Relaxed structures: Pm-3m RuAl(100) on I-42m Cu2HgGeS4(110)

9 cells of RuAl(100) on 2 of Cu2HgGeS4(110), with [012] along [1-11]; the film is strained by +4.0% and −2.4% in the plane and −0.4% along its normal. The learned potential PET-MAD placed the film on the substrate, for up to three pairs of terminations. DFT then relaxed up to 6 Å on each side of the interface, with the rest of the substrate held and the rest of the film rigid, and the same atoms of each slab alone.

The interface (36 Al, 24 Cu, 12 Ge, 12 Hg, 36 Ru and 48 S atoms), relaxed in r2SCAN+rVV10:
168
Lattice="6.5057 0 0 2.7638 12.4618 0 0 0 48" pbc="T T F"
S 5.654 0.709 6.934
S 3.783 6.94 6.934
Cu 3.713 0.481 7.721
Cu 1.842 6.712 7.721
Ge 6.45 0.008 8.813
S 4.916 4.013 8.813
Ge 4.579 6.239 8.813
S 3.045 10.244 8.813
S 2.125 0.643 9.11
S 6.76 6.873 9.11
Hg 2.739 3.097 9.332
Hg 7.374 9.328 9.332
S 5.414 0.829 10.68
S 3.543 7.06 10.68
Cu 5.505 3.138 10.843
Cu 3.634 9.368 10.843
Cu 1.454 6.194 10.963
Cu 6.089 12.425 10.963
S 1.155 3.945 11.107
S 5.79 10.176 11.107
Hg 0 0 12.847
S 2.41 0.869 12.847
Ge 2.317 3.115 12.847
S 4.495 3.673 12.847
Hg 4.635 6.231 12.847
S 7.045 7.1 12.847
Ge 6.952 9.346 12.847
S 2.625 9.904 12.847
S 1.182 3.96 14.595
S 5.817 10.191 14.595
Cu 3.253 0 14.788
Cu 5.57 3.115 14.788
Cu 1.382 6.231 14.788
Cu 3.699 9.346 14.788
S 5.37 0.844 14.982
S 3.5 7.075 14.982
Ge 0 0 16.73
S 2.178 0.558 16.73
Hg 2.317 3.115 16.73
S 4.727 3.984 16.73
Ge 4.635 6.231 16.73
S 6.813 6.789 16.73
Hg 6.952 9.346 16.73
S 2.856 10.215 16.73
S 5.37 0.844 18.477
S 3.5 7.075 18.477
Cu 3.253 0 18.671
Cu 5.57 3.115 18.671
Cu 1.382 6.231 18.671
Cu 3.699 9.346 18.671
S 1.182 3.96 18.865
S 5.817 10.191 18.865
Hg 0 0 20.613
S 2.41 0.869 20.613
Ge 2.317 3.115 20.613
S 4.495 3.673 20.613
Hg 4.635 6.231 20.613
S 7.045 7.1 20.613
Ge 6.952 9.346 20.613
S 2.625 9.904 20.613
S 1.182 3.96 22.36
S 5.817 10.191 22.36
Cu 3.253 0 22.554
Cu 5.57 3.115 22.554
Cu 1.382 6.231 22.554
Cu 3.699 9.346 22.554
S 5.37 0.844 22.748
S 3.5 7.075 22.748
Ge 0 0 24.496
S 2.178 0.558 24.496
Hg 2.317 3.115 24.496
S 4.727 3.984 24.496
Ge 4.635 6.231 24.496
S 6.813 6.789 24.496
Hg 6.952 9.346 24.496
S 2.856 10.215 24.496
Cu 6.012 3.119 26.131
Cu 6.283 12.422 26.151
S 5.493 0.889 26.335
Cu 1.492 5.948 26.302
S 3.608 6.925 26.318
Cu 3.693 9.181 26.374
S 5.67 10.321 26.456
S 1.453 3.771 26.888
Ge 7.109 9.456 27.839
S 7.277 7.293 27.993
S 2.668 10.194 28.208
Cu 7.028 2.944 28.907
Hg 4.909 6.82 28.877
Hg 5.361 0.263 28.999
S 4.987 3.8 29.041
S 4.722 12.304 28.986
Cu 2.87 8.274 29.371
Ge 2.641 1.887 29.512
S 1.533 5.502 29.998
S 6.572 9.755 30.053
Ru 4.679 2.27 30.733
Ru 5.931 4.903 30.811
Ru 7.278 7.585 30.796
Ru 6.083 11.83 30.823
Ru 0.776 0.778 30.877
Ru 8.635 10.341 30.86
Ru 3.364 6.336 31.031
Ru 4.712 9.026 30.999
Ru 2.011 3.603 31.061
Al 5.299 0.035 32.372
Al 2.72 1.432 32.423
Al 6.595 2.842 32.423
Al 4.035 4.212 32.448
Al 5.396 6.994 32.443
Al 2.677 8.354 32.422
Al 4.123 11.165 32.382
Al 1.416 5.643 32.573
Al 6.702 9.775 32.558
Ru 4.655 2.141 33.85
Ru 0.731 0.755 33.856
Ru 2.066 3.522 33.902
Ru 5.975 4.906 33.899
Ru 3.408 6.302 33.913
Ru 7.305 7.691 33.908
Ru 4.708 9.078 33.883
Ru 8.679 10.456 33.876
Ru 6.083 11.859 33.866
Al 5.279 0.068 35.353
Al 2.688 1.449 35.36
Al 6.606 2.822 35.36
Al 4.02 4.209 35.371
Al 1.439 5.6 35.384
Al 5.356 7 35.378
Al 2.771 8.382 35.376
Al 6.693 9.778 35.37
Al 4.119 11.157 35.361
Ru 0.725 0.76 36.842
Ru 4.646 2.145 36.842
Ru 2.062 3.53 36.842
Ru 5.983 4.914 36.842
Ru 3.399 6.299 36.842
Ru 7.32 7.684 36.842
Ru 4.736 9.068 36.842
Ru 8.658 10.453 36.842
Ru 6.073 11.837 36.842
Al 5.27 0.068 38.282
Al 2.686 1.453 38.282
Al 6.607 2.837 38.282
Al 4.023 4.222 38.282
Al 1.438 5.607 38.282
Al 5.36 6.991 38.282
Al 2.776 8.376 38.282
Al 6.697 9.761 38.282
Al 4.113 11.145 38.282
Ru 0.725 0.759 39.841
Ru 4.646 2.143 39.841
Ru 2.062 3.528 39.841
Ru 5.984 4.912 39.841
Ru 3.399 6.297 39.841
Ru 7.321 7.682 39.841
Ru 4.736 9.066 39.841
Ru 8.658 10.451 39.841
Ru 6.073 11.836 39.841
Al 5.271 0.07 41.091
Al 2.686 1.455 41.091
Al 6.608 2.84 41.091
Al 4.023 4.224 41.091
Al 1.439 5.609 41.091
Al 5.36 6.994 41.091
Al 2.776 8.378 41.091
Al 6.697 9.763 41.091
Al 4.113 11.147 41.091

The strained slab of Pm-3m RuAl(100) alone (36 Al and 36 Ru atoms), relaxed in r2SCAN+rVV10:
72
Lattice="6.5057 0 0 2.7638 12.4618 0 0 0 24" pbc="T T F"
Ru 0.893 0.387 6.963
Ru 4.469 2.474 6.963
Ru 2.058 3.509 7.033
Ru 6.152 4.542 6.963
Ru 3.222 6.626 6.964
Ru 7.316 7.661 7.033
Ru 4.904 8.696 6.963
Ru 8.479 10.78 6.964
Ru 6.068 11.813 7.033
Al 5.231 0.231 8.412
Al 2.681 1.43 8.441
Al 6.637 2.629 8.412
Al 3.984 4.385 8.412
Al 1.433 5.585 8.442
Al 5.389 6.784 8.412
Al 2.736 8.539 8.412
Al 6.691 9.737 8.442
Al 4.142 10.937 8.412
Ru 2.057 3.507 9.848
Ru 7.316 7.661 9.849
Ru 6.068 11.815 9.848
Ru 0.744 0.664 9.85
Ru 4.618 2.196 9.85
Ru 6.003 4.818 9.851
Ru 3.37 6.35 9.851
Ru 4.755 8.972 9.851
Ru 8.629 10.504 9.851
Al 5.254 0.082 11.344
Al 2.681 1.43 11.348
Al 6.613 2.778 11.344
Al 4.007 4.236 11.344
Al 1.433 5.584 11.348
Al 5.365 6.932 11.344
Al 2.76 8.39 11.344
Al 6.692 9.738 11.348
Al 4.118 11.086 11.344
Ru 0.72 0.738 12.803
Ru 4.641 2.122 12.803
Ru 2.057 3.507 12.803
Ru 5.978 4.892 12.803
Ru 3.394 6.276 12.803
Ru 7.315 7.661 12.803
Ru 4.731 9.046 12.803
Ru 8.652 10.43 12.803
Ru 6.068 11.815 12.803
Al 5.265 0.045 14.243
Al 2.681 1.43 14.243
Al 6.602 2.815 14.243
Al 4.018 4.199 14.243
Al 1.433 5.584 14.243
Al 5.355 6.969 14.243
Al 2.771 8.353 14.243
Al 6.692 9.738 14.243
Al 4.108 11.123 14.243
Ru 0.72 0.736 15.802
Ru 4.641 2.121 15.802
Ru 2.057 3.505 15.802
Ru 5.979 4.89 15.802
Ru 3.394 6.275 15.802
Ru 7.316 7.659 15.802
Ru 4.731 9.044 15.802
Ru 8.653 10.428 15.802
Ru 6.068 11.813 15.802
Al 5.266 0.048 17.052
Al 2.681 1.432 17.052
Al 6.603 2.817 17.052
Al 4.018 4.202 17.052
Al 1.434 5.586 17.052
Al 5.355 6.971 17.052
Al 2.771 8.355 17.052
Al 6.692 9.74 17.052
Al 4.108 11.125 17.052
